Relaxed point defects in Ba3In2O6 (I4/mmm)

Each is one defect in a periodic cell, named by the atoms that it adds and removes. Nearby atoms may have rearranged, and its site needn't be the most stable one. Unless it was free, the lattice is the bulk crystal's, which may come from another functional.

O in place of one Ba atom (Ba26In18O55, charge -2), loosely relaxed in r2SCAN:
99
Lattice="12.6078 0 0 0 12.6078 0 6.3039 6.3039 10.8264" pbc="T T T"
Ba 8.447 4.154 0.026
Ba 12.61 12.603 0.071
O 4.195 2.099 1.738
O 12.608 2.171 1.725
O 4.207 6.306 1.727
O 2.105 8.399 1.729
O 6.305 8.406 1.732
O 10.508 8.406 1.75
O 12.612 10.427 1.713
O 4.2 10.497 1.746
O 2.178 12.595 1.734
O 8.401 2.085 1.824
O 2.094 4.2 1.807
O 6.302 4.2 1.814
O 10.519 4.206 1.78
O 8.403 6.304 1.819
O 12.609 6.306 1.797
O 8.411 10.517 1.834
O 6.298 12.603 1.786
O 10.44 12.61 1.756
In 2.046 2.04 2.247
In 6.288 2.096 2.183
In 2.1 6.307 2.174
In 6.302 6.307 2.179
In 10.51 6.31 2.184
In 2.055 10.541 2.241
In 6.296 10.505 2.18
In 10.565 2.05 2.284
In 10.572 10.556 2.261
Ba 4.191 4.198 3.925
Ba 8.39 4.229 3.915
Ba 12.587 4.171 3.933
Ba 4.218 8.385 3.913
Ba 8.41 8.409 3.924
Ba 12.622 8.436 3.938
Ba 4.17 12.603 3.93
Ba 8.418 12.62 3.923
O 6.27 6.336 4.255
O 10.543 6.321 4.267
O 14.726 6.331 4.255
O 10.363 10.231 4.276
O 14.925 10.254 4.263
O 6.274 10.525 4.261
O 6.269 14.654 4.266
O 14.959 14.879 4.263
O 10.289 15.017 4.284
O 12.142 13.155 5.949
O 4.236 4.272 6.509
O 8.323 4.256 6.528
O 12.634 4.264 6.508
O 4.243 8.368 6.533
O 8.351 8.394 6.509
O 12.652 8.423 6.527
O 4.134 12.566 6.52
O 8.374 12.601 6.499
Ba 10.634 10.653 6.735
O 12.999 12.2 6.699
Ba 14.546 14.564 6.712
Ba 6.305 6.304 6.832
Ba 10.512 6.342 6.845
Ba 14.715 6.279 6.833
Ba 14.828 10.377 6.791
Ba 6.326 10.5 6.84
Ba 6.258 14.716 6.843
Ba 10.415 14.801 6.823
In 8.416 8.421 8.578
In 12.623 8.419 8.605
In 16.845 8.375 8.62
In 8.411 12.608 8.572
In 16.785 12.6 8.597
In 8.378 16.839 8.607
In 12.618 16.803 8.579
In 16.794 16.8 8.578
In 12.647 12.57 8.772
O 10.511 8.406 8.932
O 6.295 12.609 8.928
O 10.538 12.608 8.921
O 12.614 14.682 8.931
O 16.81 14.705 8.936
O 10.505 16.818 8.945
O 8.411 6.317 9.014
O 12.608 6.308 8.967
O 16.819 6.288 9.026
O 6.325 8.408 9.017
O 14.734 8.383 8.985
O 8.41 10.524 8.993
O 16.829 10.488 8.971
O 8.397 14.712 8.959
O 6.291 16.802 9.016
O 14.701 16.814 9.01
O 12.618 10.479 9.146
O 14.729 12.596 9.174
Ba 10.519 6.304 10.799
Ba 14.703 6.302 10.819
Ba 6.305 10.522 10.809
Ba 10.477 10.48 10.816
Ba 6.299 14.691 10.796
Ba 10.487 14.728 10.791
Ba 14.741 14.741 10.821

O in place of one Ba atom (Ba26In18O55, charge -4), loosely relaxed in r2SCAN:
99
Lattice="12.6078 0 0 0 12.6078 0 6.3039 6.3039 10.8264" pbc="T T T"
Ba 3.997 0.085 0
O 2.179 2.151 0
Ba 0.086 3.993 -0.001
Ba 4.082 4.079 0
O 8.394 2.096 1.721
O 2.099 8.393 1.723
O 6.287 4.193 1.811
O 10.485 4.198 1.784
O 4.198 6.283 1.805
O 8.375 6.292 1.816
O 12.58 6.308 1.792
O 6.284 8.384 1.832
O 10.456 8.38 1.756
O 4.191 10.493 1.778
O 8.376 10.461 1.777
O 6.299 12.584 1.769
O 4.264 2.083 2
O 2.079 4.271 1.969
O 12.574 10.379 2.039
In 2.046 2.048 2.066
O 10.376 12.57 2.057
In 6.329 2.081 2.195
In 10.463 2.077 2.223
O 12.52 2.173 2.156
In 2.082 6.331 2.195
In 6.279 6.28 2.239
In 10.489 6.287 2.183
In 2.076 10.467 2.228
In 6.28 10.497 2.185
In 10.479 10.476 2.232
O 2.171 12.527 2.195
Ba 12.596 12.605 3.832
Ba 4.132 4.138 3.915
Ba 12.625 4.183 3.93
Ba 4.194 12.623 3.936
Ba 8.393 4.175 3.978
Ba 4.171 8.396 3.977
Ba 8.383 8.384 4.004
Ba 12.591 8.382 3.974
Ba 8.378 12.593 3.974
O 14.733 14.774 4.236
O 6.3 6.298 4.326
O 10.459 6.323 4.272
O 14.693 6.393 4.282
O 10.38 10.347 4.32
O 14.754 10.286 4.311
O 6.294 10.492 4.273
O 6.412 14.671 4.281
O 10.304 14.764 4.308
O 4.061 4.044 6.502
O 8.467 3.985 6.51
O 12.714 8.369 6.539
O 4.012 8.468 6.513
O 4.154 12.625 6.55
O 12.604 12.6 6.495
O 8.396 12.695 6.539
O 12.599 4.192 6.552
O 8.425 8.47 6.59
Ba 14.685 6.292 6.847
Ba 14.701 10.478 6.844
Ba 6.29 14.685 6.846
Ba 10.481 14.7 6.841
Ba 14.684 14.686 6.816
Ba 10.499 6.319 6.887
Ba 10.434 10.441 6.909
Ba 6.324 10.487 6.895
Ba 6.296 6.301 6.993
O 8.476 6.219 8.637
In 12.631 8.383 8.624
In 16.767 8.382 8.599
In 8.388 12.63 8.626
In 12.581 12.582 8.581
In 16.792 12.59 8.639
In 8.382 16.767 8.593
In 12.583 16.798 8.64
In 16.781 16.779 8.588
O 6.215 8.475 8.676
O 16.68 6.266 8.762
In 8.349 8.348 8.761
O 10.566 8.386 8.824
O 6.269 16.678 8.763
O 8.385 10.571 8.856
O 12.591 10.495 9.01
O 16.789 10.503 9.043
O 6.276 12.609 9.02
O 10.502 12.584 9.022
O 14.678 12.593 9.003
O 12.588 14.685 8.99
O 14.679 16.764 9.048
O 12.602 6.279 9.052
O 14.697 8.399 9.096
O 8.403 14.692 9.093
O 16.76 14.683 9.065
O 10.495 16.794 9.054
Ba 14.686 10.518 10.824
Ba 10.516 14.686 10.825
Ba 14.669 14.677 10.824
Ba 18.873 14.769 10.822
Ba 14.768 18.87 10.823

O in place of one Ba atom (Ba26In18O55, charge -1, atomic moments summing to 0.9 μB), loosely relaxed in r2SCAN:
99
Lattice="12.6078 0 0 0 12.6078 0 6.3039 6.3039 10.8264" pbc="T T T"
Ba 4.171 4.168 0.007
Ba 8.447 4.163 0.017
Ba 8.443 8.438 0.015
Ba 12.607 12.603 0.079
O 12.607 2.171 1.731
O 4.207 6.303 1.748
O 6.303 8.397 1.744
O 12.609 10.425 1.726
O 2.174 12.597 1.731
O 10.434 12.605 1.746
O 4.196 2.099 1.764
O 8.404 2.092 1.789
O 2.104 4.191 1.793
O 6.302 4.202 1.762
O 10.509 4.201 1.769
O 8.396 6.301 1.783
O 12.608 6.299 1.812
O 2.106 8.401 1.762
O 10.504 8.403 1.763
O 4.201 10.498 1.769
O 8.413 10.506 1.801
O 6.304 12.602 1.812
In 6.298 2.096 2.188
In 2.099 6.297 2.189
In 6.299 6.3 2.183
In 10.507 6.303 2.189
In 6.304 10.502 2.191
In 2.048 2.039 2.265
In 10.557 2.05 2.268
In 2.051 10.547 2.263
In 10.563 10.552 2.272
Ba 4.199 4.192 3.928
Ba 8.389 4.215 3.921
Ba 12.594 4.162 3.94
Ba 4.213 8.394 3.922
Ba 8.41 8.403 3.929
Ba 12.608 8.424 3.942
Ba 4.172 12.602 3.94
Ba 8.446 12.616 3.932
O 6.296 6.303 4.267
O 10.494 6.306 4.269
O 14.727 6.32 4.267
O 10.328 10.262 4.293
O 14.922 10.286 4.288
O 6.293 10.492 4.27
O 6.291 14.72 4.268
O 14.93 14.881 4.289
O 10.281 14.973 4.28
O 12.183 13.139 5.723
O 4.194 4.197 6.543
O 8.393 4.226 6.549
O 12.61 4.262 6.51
O 4.221 8.389 6.548
O 8.408 8.404 6.541
O 12.62 8.405 6.523
O 12.892 12.289 6.493
O 4.191 12.604 6.522
O 8.363 12.616 6.503
Ba 10.501 6.319 6.837
Ba 14.721 6.292 6.836
Ba 14.814 10.398 6.821
Ba 6.316 10.492 6.838
Ba 10.498 10.482 6.8
Ba 6.289 14.719 6.838
Ba 14.714 14.717 6.801
Ba 10.396 14.825 6.822
Ba 6.303 6.304 6.854
In 8.407 8.404 8.618
In 12.618 8.404 8.596
In 16.838 8.383 8.631
In 8.411 12.612 8.574
In 16.812 12.603 8.597
In 8.388 16.831 8.632
In 12.611 16.816 8.579
In 16.812 16.809 8.62
In 12.641 12.597 8.776
O 10.548 12.606 8.871
O 12.615 14.683 8.863
O 8.407 6.31 9.009
O 12.614 6.309 8.979
O 16.815 6.294 9.007
O 6.318 8.402 9.013
O 10.516 8.413 8.971
O 14.72 8.401 8.984
O 8.42 10.521 8.979
O 12.62 10.515 8.976
O 16.822 10.5 8.975
O 6.307 12.606 8.961
O 14.716 12.602 9.028
O 8.414 14.707 8.98
O 16.809 14.703 8.976
O 6.301 16.81 9.003
O 10.513 16.809 8.98
O 14.7 16.801 8.995
Ba 10.514 6.304 10.816
Ba 6.311 10.513 10.819
Ba 6.302 14.696 10.812
Ba 10.479 14.737 10.824
Ba 14.706 18.907 10.822

O in place of one In atom (Ba27In17O55, charge +1), loosely relaxed in r2SCAN:
99
Lattice="12.6078 0 0 0 12.6078 0 6.3039 6.3039 10.8264" pbc="T T T"
Ba 12.614 0.029 0.036
Ba 4.189 4.273 0.009
Ba 8.428 4.273 0.002
Ba 12.604 8.435 0.029
Ba 12.601 4.161 0.051
Ba 4.188 12.62 0.058
Ba 8.41 12.615 0.056
O 6.304 4.212 1.707
O 4.193 2.119 1.822
O 8.405 2.107 1.839
O 2.121 4.191 1.802
O 10.486 4.191 1.806
O 4.194 6.306 1.815
O 8.408 6.307 1.839
O 12.606 6.293 1.83
O 2.102 8.407 1.805
O 6.307 8.388 1.783
O 10.502 8.405 1.794
O 4.204 10.503 1.781
O 8.397 10.505 1.784
O 12.608 2.077 1.903
O 12.607 10.542 1.865
O 2.081 12.612 1.873
O 6.298 12.612 1.888
O 10.527 12.609 1.859
In 6.297 2.126 2.195
In 2.095 6.304 2.201
In 6.301 6.298 2.184
In 10.508 6.303 2.201
In 2.119 10.496 2.213
In 6.3 10.486 2.188
In 10.486 10.495 2.199
In 2.109 2.107 2.281
In 10.495 2.104 2.266
Ba 4.207 8.384 3.929
Ba 8.395 8.399 3.923
Ba 12.603 12.577 3.892
Ba 4.209 4.206 3.974
Ba 8.403 4.202 3.966
Ba 12.6 4.196 3.998
Ba 12.61 8.406 3.955
Ba 4.217 12.62 3.972
Ba 8.382 12.611 3.964
O 6.301 6.291 4.259
O 10.494 6.294 4.274
O 14.719 6.281 4.273
O 6.29 10.428 4.265
O 10.506 10.529 4.283
O 14.709 10.532 4.297
O 6.296 14.787 4.273
O 10.527 14.651 4.353
O 14.681 14.66 4.372
O 4.276 4.339 6.54
O 8.359 4.281 6.546
O 12.592 4.331 6.543
O 12.59 8.305 6.503
O 4.157 8.373 6.544
O 8.463 8.411 6.544
O 4.346 12.528 6.541
O 8.254 12.536 6.537
Ba 10.48 6.249 6.804
Ba 6.303 6.316 6.826
Ba 14.747 6.255 6.804
Ba 6.302 10.475 6.826
Ba 10.372 10.497 6.848
O 12.575 12.393 6.82
Ba 6.296 14.741 6.832
Ba 14.857 10.501 6.871
Ba 14.651 14.615 7.047
Ba 10.548 14.679 7.011
O 12.484 12.207 8.217
In 12.601 8.253 8.537
O 12.643 10.87 8.548
In 8.421 8.403 8.625
In 16.81 8.383 8.626
In 8.304 12.6 8.619
In 16.911 12.604 8.629
In 8.384 16.855 8.628
In 12.608 16.868 8.628
In 16.838 16.853 8.618
O 10.346 12.598 8.934
O 8.382 14.728 8.935
O 16.854 14.763 8.904
O 6.32 8.38 8.999
O 10.605 8.574 9.017
O 14.598 8.559 9.009
O 16.858 10.43 9.002
O 8.374 10.472 9.02
O 14.914 12.537 9.031
O 12.598 14.849 8.965
O 10.442 16.831 8.994
O 14.759 16.842 8.966
O 8.449 6.36 9.062
O 16.778 6.351 9.093
O 6.323 16.877 9.068
O 12.595 6.269 9.16
O 6.306 12.595 9.175
Ba 14.65 14.642 10.746
Ba 10.572 14.664 10.763

O in place of one In atom (Ba27In17O55, charge -1), loosely relaxed in r2SCAN:
99
Lattice="12.6078 0 0 0 12.6078 0 6.3039 6.3039 10.8264" pbc="T T T"
Ba 4.211 0.032 0.034
Ba 8.402 0.027 0.042
Ba 12.612 0.037 0.031
Ba 12.603 4.143 0.024
O 6.3 4.218 1.696
O 4.192 2.116 1.835
O 2.111 4.192 1.792
O 10.485 4.187 1.804
O 4.192 6.312 1.824
O 12.601 6.301 1.812
O 2.097 8.41 1.777
O 6.298 8.396 1.802
O 10.502 8.416 1.785
O 4.207 10.518 1.77
O 8.385 10.534 1.829
O 8.403 2.104 1.878
O 12.606 2.085 1.921
O 8.402 6.306 1.893
O 12.609 10.538 1.883
O 2.09 12.613 1.888
O 6.294 12.625 1.926
O 10.517 12.613 1.869
In 6.291 2.142 2.205
In 2.093 6.302 2.169
In 6.294 6.299 2.182
In 10.507 6.304 2.18
In 2.123 10.496 2.204
In 6.289 10.496 2.207
In 10.484 10.503 2.207
In 2.111 2.113 2.28
In 10.494 2.106 2.287
Ba 4.197 8.391 3.931
Ba 8.396 8.386 3.936
Ba 12.6 8.39 3.943
Ba 12.604 12.565 3.918
Ba 4.194 4.221 3.97
Ba 8.398 4.223 3.974
Ba 12.609 4.203 4.001
Ba 4.203 12.615 3.991
Ba 8.385 12.622 3.977
O 14.71 6.291 4.246
O 6.276 6.284 4.256
O 10.518 6.295 4.259
O 6.279 10.431 4.284
O 10.473 10.493 4.284
O 14.747 10.491 4.288
O 6.282 14.812 4.285
O 10.526 14.664 4.378
O 14.693 14.668 4.376
O 12.624 4.323 6.538
O 4.274 4.386 6.526
O 8.317 4.382 6.527
O 12.646 8.205 6.47
O 4.157 8.352 6.527
O 8.431 8.35 6.533
O 8.222 12.532 6.546
O 12.488 12.248 6.563
O 4.266 12.525 6.568
Ba 6.304 6.331 6.828
Ba 10.5 6.268 6.82
Ba 14.726 6.257 6.805
Ba 6.287 10.465 6.862
Ba 10.336 10.539 6.88
Ba 14.807 10.501 6.88
Ba 6.308 14.776 6.854
Ba 10.622 14.559 7.094
Ba 14.637 14.588 7.103
O 12.907 12.034 7.96
In 12.623 8.325 8.515
O 12.47 10.718 8.501
In 8.41 8.383 8.622
In 16.805 8.378 8.617
In 8.299 12.615 8.641
In 8.391 16.875 8.608
In 12.616 16.879 8.63
In 16.837 16.88 8.61
In 16.912 12.603 8.664
O 16.9 14.787 8.827
O 8.328 14.787 8.878
O 6.305 8.337 8.99
O 10.61 8.528 8.988
O 14.628 8.518 9.024
O 8.348 10.429 8.993
O 16.866 10.422 8.972
O 12.625 14.859 8.965
O 10.46 16.841 8.965
O 14.77 16.844 8.991
O 12.613 6.3 9.142
O 8.469 6.36 9.122
O 16.758 6.357 9.128
O 10.279 12.633 9.082
O 6.31 16.93 9.074
O 6.306 12.595 9.218
O 15.005 12.648 9.317
Ba 10.517 10.619 10.743
Ba 10.574 14.661 10.73
Ba 14.713 10.585 10.794
Ba 14.642 14.694 10.779
Ba 18.906 14.765 10.82

O in place of one In atom (Ba27In17O55, charge -3), loosely relaxed in r2SCAN:
99
Lattice="12.6078 0 0 0 12.6078 0 6.3039 6.3039 10.8264" pbc="T T T"
Ba 12.595 4.17 0.028
Ba 12.615 8.431 0.023
Ba 4.17 12.598 0.028
Ba 8.429 12.617 0.022
Ba 12.604 12.607 0.034
O 4.216 2.101 1.784
O 8.406 2.104 1.798
O 2.098 4.218 1.782
O 6.302 4.205 1.831
O 10.502 4.193 1.817
O 4.203 6.304 1.833
O 8.395 6.295 1.814
O 2.102 8.408 1.8
O 6.292 8.397 1.814
O 10.499 8.384 1.768
O 4.191 10.505 1.82
O 8.383 10.501 1.765
O 12.612 2.097 1.905
O 12.602 6.302 1.903
O 12.592 10.502 1.899
O 2.094 12.614 1.905
O 6.299 12.605 1.904
O 10.499 12.595 1.899
In 2.136 2.138 2.23
In 6.307 2.11 2.201
In 2.107 6.309 2.2
In 6.3 6.302 2.197
In 10.49 6.295 2.197
In 6.294 10.492 2.196
In 10.46 10.462 2.221
In 10.485 2.111 2.258
In 2.109 10.487 2.258
Ba 12.594 12.595 3.853
Ba 4.216 4.218 3.963
Ba 8.411 4.198 3.98
Ba 12.622 4.201 4.009
Ba 4.197 8.411 3.981
Ba 8.369 8.376 3.962
Ba 12.589 8.405 4.011
Ba 4.196 12.629 4.009
Ba 8.404 12.589 4.011
O 6.303 6.301 4.27
O 10.465 6.299 4.279
O 14.733 6.318 4.283
O 10.357 10.358 4.291
O 6.297 10.468 4.278
O 14.72 10.478 4.342
O 6.32 14.737 4.283
O 10.478 14.718 4.342
O 14.848 14.852 4.298
O 12.092 12.093 6.327
O 13.124 13.125 6.306
O 4.293 4.293 6.546
O 8.267 4.35 6.522
O 4.349 8.264 6.521
O 8.325 8.321 6.548
O 12.662 4.388 6.552
O 12.522 8.23 6.552
O 8.228 12.523 6.552
O 4.39 12.664 6.551
Ba 6.305 6.308 6.849
Ba 10.472 6.266 6.866
Ba 14.731 6.332 6.866
Ba 6.269 10.471 6.865
Ba 6.33 14.733 6.866
Ba 10.416 10.42 7.001
Ba 14.796 14.796 7.003
Ba 14.399 10.806 7.077
Ba 10.803 14.401 7.078
In 8.347 8.348 8.645
In 12.589 8.325 8.643
In 16.813 8.399 8.594
In 8.325 12.591 8.642
In 16.888 12.616 8.641
In 8.399 16.814 8.595
In 12.615 16.889 8.642
In 16.863 16.864 8.641
O 14.742 8.353 8.935
O 8.352 14.743 8.937
O 10.432 8.33 8.985
O 8.328 10.433 8.983
O 16.854 10.466 8.964
O 16.881 14.777 8.972
O 10.466 16.855 8.967
O 14.776 16.882 8.97
O 8.367 6.282 9.116
O 16.841 6.323 9.118
O 6.281 8.368 9.115
O 12.597 10.313 9.082
O 10.313 12.598 9.084
O 14.895 12.618 9.06
O 12.617 14.896 9.06
O 6.322 16.843 9.117
O 12.603 6.302 9.211
O 6.301 12.604 9.21
Ba 10.571 10.573 10.719
Ba 14.644 10.562 10.734
Ba 10.56 14.646 10.734
Ba 14.633 14.635 10.715

O in place of one In atom (Ba27In17O55, charge -2, atomic moments summing to 0.9 μB), relaxed in r2SCAN:
99
Lattice="12.6078 0 0 0 12.6078 0 6.3039 6.3039 10.8264" pbc="T T T"
Ba 12.593 4.173 0.04
Ba 12.616 8.429 0.038
Ba 4.172 12.596 0.041
Ba 8.429 12.617 0.037
Ba 12.604 12.606 0.038
O 4.212 2.102 1.783
O 8.405 2.106 1.806
O 2.099 4.215 1.785
O 6.302 4.205 1.822
O 10.499 4.195 1.814
O 4.203 6.303 1.826
O 8.395 6.297 1.812
O 2.105 8.408 1.806
O 6.295 8.396 1.813
O 10.499 8.387 1.773
O 4.194 10.502 1.815
O 8.385 10.503 1.774
O 12.611 2.091 1.898
O 12.603 6.301 1.893
O 12.594 10.511 1.898
O 2.088 12.613 1.898
O 6.299 12.606 1.896
O 10.509 12.596 1.897
In 2.134 2.136 2.232
In 6.304 2.111 2.201
In 2.108 6.307 2.203
In 6.3 6.301 2.2
In 10.49 6.297 2.199
In 6.295 10.492 2.2
In 10.461 10.464 2.225
In 10.485 2.114 2.258
In 2.113 10.487 2.261
Ba 12.602 12.604 3.832
Ba 4.22 4.215 3.966
Ba 8.405 4.196 3.981
Ba 12.617 4.202 4.006
Ba 4.193 8.409 3.981
Ba 8.379 8.387 3.969
Ba 12.589 8.401 4.008
Ba 4.192 12.626 4.006
Ba 8.405 12.587 4.009
O 6.304 6.305 4.271
O 10.465 6.298 4.279
O 14.736 6.311 4.283
O 10.383 10.38 4.299
O 6.292 10.472 4.279
O 14.71 10.489 4.344
O 6.313 14.734 4.281
O 10.489 14.71 4.34
O 14.825 14.833 4.305
O 12.102 12.103 6.345
O 13.109 13.11 6.336
O 8.287 4.33 6.529
O 4.334 8.276 6.529
O 4.276 4.283 6.551
O 12.663 4.384 6.552
O 12.534 8.234 6.554
O 8.325 8.322 6.556
O 8.223 12.539 6.556
O 4.386 12.664 6.551
Ba 6.301 6.3 6.837
Ba 10.482 6.27 6.857
Ba 14.725 6.333 6.858
Ba 6.272 10.475 6.856
Ba 6.329 14.733 6.857
Ba 10.405 10.409 6.999
Ba 14.803 14.798 6.999
Ba 14.441 10.766 7.055
Ba 10.761 14.442 7.054
In 8.348 8.349 8.649
In 12.591 8.322 8.641
In 16.814 8.397 8.601
In 8.32 12.591 8.642
In 16.888 12.617 8.638
In 8.398 16.813 8.602
In 12.616 16.89 8.639
In 16.862 16.863 8.643
O 14.741 8.37 8.948
O 10.434 8.335 8.991
O 8.331 10.436 8.99
O 16.841 10.469 8.958
O 14.888 12.623 9.04
O 8.369 14.741 8.952
O 16.876 14.776 8.984
O 12.624 14.889 9.034
O 10.469 16.84 8.965
O 14.773 16.878 8.982
O 8.372 6.281 9.107
O 16.838 6.321 9.11
O 6.282 8.371 9.11
O 12.588 10.32 9.055
O 10.319 12.589 9.054
O 6.322 16.839 9.108
O 12.603 6.303 9.2
O 6.299 12.605 9.199
Ba 10.567 10.57 10.735
Ba 14.646 10.563 10.748
Ba 10.564 14.646 10.749
Ba 14.636 14.64 10.732

Ba in place of one O atom (Ba28In18O53, charge +2), loosely relaxed in r2SCAN:
99
Lattice="12.6078 0 0 0 12.6078 0 6.3039 6.3039 10.8264" pbc="T T T"
Ba 4.249 12.609 0.04
Ba 8.373 12.608 0.027
Ba 8.537 4.131 0.111
Ba 8.534 8.473 0.109
O 12.625 6.305 1.749
O 12.631 2.086 1.754
O 6.329 4.128 1.785
O 2.125 4.19 1.784
O 4.159 6.302 1.823
O 2.128 8.417 1.784
O 6.33 8.48 1.791
O 12.63 10.517 1.756
O 2.093 12.607 1.785
O 4.226 2.095 1.925
O 8.465 2.107 1.883
O 10.538 4.186 1.89
In 6.299 6.304 1.899
O 8.494 6.302 1.852
O 10.534 8.418 1.899
O 4.227 10.513 1.926
O 8.465 10.501 1.881
O 6.336 12.608 1.859
O 10.524 12.608 1.851
In 2.127 2.109 2.199
In 2.092 6.303 2.183
In 2.129 10.498 2.2
In 6.342 2.077 2.27
In 10.549 2.099 2.283
In 10.57 6.302 2.267
In 6.342 10.532 2.27
In 10.548 10.508 2.282
Ba 12.707 12.606 3.626
Ba 4.237 4.263 3.887
Ba 8.278 4.339 3.885
Ba 4.237 8.342 3.884
Ba 8.279 8.269 3.883
Ba 12.663 4.187 3.967
Ba 12.665 8.42 3.966
Ba 4.199 12.609 3.965
Ba 8.478 12.607 3.999
O 6.296 6.301 4.082
O 10.522 6.287 4.336
O 14.712 6.303 4.267
O 6.449 10.489 4.349
O 14.604 10.59 4.296
O 14.607 14.622 4.295
O 6.444 14.724 4.349
O 10.762 10.67 4.367
O 10.768 14.547 4.369
O 4.151 4.16 6.549
O 12.543 4.33 6.524
O 12.535 8.274 6.522
O 4.152 8.449 6.548
O 4.31 12.609 6.52
O 8.278 4.412 6.593
O 8.284 8.195 6.592
O 9.029 12.614 6.557
Ba 10.142 9.924 6.729
Ba 10.138 15.298 6.728
Ba 6.227 6.305 6.781
Ba 14.62 6.305 6.847
Ba 10.543 6.303 6.899
Ba 14.819 10.431 6.886
Ba 6.218 10.458 6.901
Ba 11.71 12.61 6.891
Ba 6.22 14.761 6.902
Ba 14.819 14.79 6.886
O 12.476 10.67 8.458
O 12.477 14.545 8.463
In 16.754 8.387 8.637
In 12.578 8.455 8.59
In 8.469 12.609 8.573
O 14.675 12.611 8.641
In 16.813 12.609 8.593
In 12.579 16.761 8.592
In 16.753 16.83 8.639
In 8.303 8.315 8.713
In 8.304 16.901 8.714
O 8.363 10.435 8.891
O 6.369 12.61 8.869
O 8.365 14.782 8.895
O 12.631 6.304 9.011
O 16.69 6.305 8.995
O 6.218 8.375 9.012
O 10.478 8.378 9.019
O 16.809 10.518 9.034
O 16.811 14.7 9.037
O 6.218 16.843 9.011
O 10.479 16.84 9.019
O 14.648 8.504 9.055
O 14.649 16.715 9.061
O 8.387 6.304 9.226
O 10.479 12.606 9.151
In 12.769 12.603 9.699
Ba 18.827 6.303 10.801
Ba 6.314 10.51 10.814
Ba 10.464 10.469 10.81
Ba 6.315 14.706 10.816
Ba 10.466 14.747 10.807

Ba in place of one O atom (Ba28In18O53, charge +4), loosely relaxed in r2SCAN:
99
Lattice="12.6078 0 0 0 12.6078 0 6.3039 6.3039 10.8264" pbc="T T T"
Ba 4.182 4.215 0.048
Ba 12.582 4.28 0.032
Ba 12.584 8.325 0.032
Ba 4.182 8.391 0.048
Ba 4.188 12.609 0.034
Ba 12.578 12.608 0.037
Ba 8.481 4.188 0.064
Ba 8.479 8.418 0.066
Ba 8.489 12.609 0.051
O 4.194 2.182 1.724
O 6.329 4.24 1.737
O 6.328 8.369 1.741
O 4.195 10.428 1.72
O 8.417 2.084 1.816
O 2.076 4.24 1.781
O 4.212 6.305 1.775
O 8.428 6.304 1.794
O 2.076 8.369 1.784
O 8.416 10.526 1.814
O 2.145 12.608 1.822
O 6.226 12.609 1.8
O 12.609 2.039 1.865
O 10.524 4.2 1.864
O 10.524 8.409 1.863
O 12.609 10.569 1.866
O 12.606 6.303 1.972
In 6.27 2.182 2.112
In 6.271 10.427 2.111
In 2.132 2.184 2.152
In 2.117 6.304 2.249
In 6.322 6.304 2.188
In 2.132 10.425 2.151
In 10.513 2.134 2.35
In 10.504 6.305 2.284
In 10.512 10.475 2.349
O 10.491 12.608 2.501
Ba 7.877 12.608 3.728
Ba 13.058 12.609 3.669
Ba 4.188 12.608 3.921
Ba 4.242 4.242 3.983
Ba 8.39 4.236 4.015
Ba 12.624 4.247 4.01
Ba 4.241 8.368 3.984
Ba 8.389 8.373 4.014
Ba 12.625 8.359 4.008
O 6.258 10.459 4.195
O 14.731 10.537 4.247
O 14.732 14.682 4.248
O 6.259 14.758 4.196
O 6.31 6.303 4.274
O 14.79 6.302 4.328
O 10.458 6.304 4.365
O 10.554 10.251 4.437
O 10.554 14.965 4.438
Ba 10.423 12.609 5.393
O 4.486 12.609 6.431
O 8.144 12.608 6.379
O 4.242 4.192 6.6
O 4.242 8.413 6.599
O 12.674 4.243 6.68
O 8.393 4.284 6.657
O 8.395 8.321 6.656
O 12.671 8.363 6.679
Ba 14.837 10.303 6.845
Ba 6.298 10.503 6.81
Ba 6.301 14.712 6.811
Ba 14.834 14.911 6.847
Ba 6.311 6.302 6.87
Ba 10.498 6.303 6.939
Ba 14.755 6.304 6.914
Ba 10.504 9.954 7.055
Ba 10.506 15.263 7.057
O 10.676 12.609 7.984
O 14.609 12.607 8.187
In 8.401 12.608 8.46
In 16.85 12.608 8.477
In 8.343 8.381 8.744
In 16.859 8.416 8.682
In 12.628 12.607 8.708
In 8.343 16.833 8.745
In 16.86 16.799 8.684
In 12.688 8.36 8.77
In 12.689 16.855 8.77
O 8.54 10.554 8.975
O 16.751 10.57 8.995
O 6.345 12.607 9.007
O 16.75 14.646 8.997
O 8.542 14.661 8.977
O 8.315 6.303 9.142
O 16.861 6.304 9.059
O 10.52 8.328 9.062
O 14.771 8.413 9.086
O 12.588 10.535 9.09
O 12.588 14.679 9.095
O 14.771 16.802 9.089
O 10.52 16.887 9.062
O 12.704 6.303 9.204
O 6.298 8.485 9.163
O 6.298 16.728 9.165
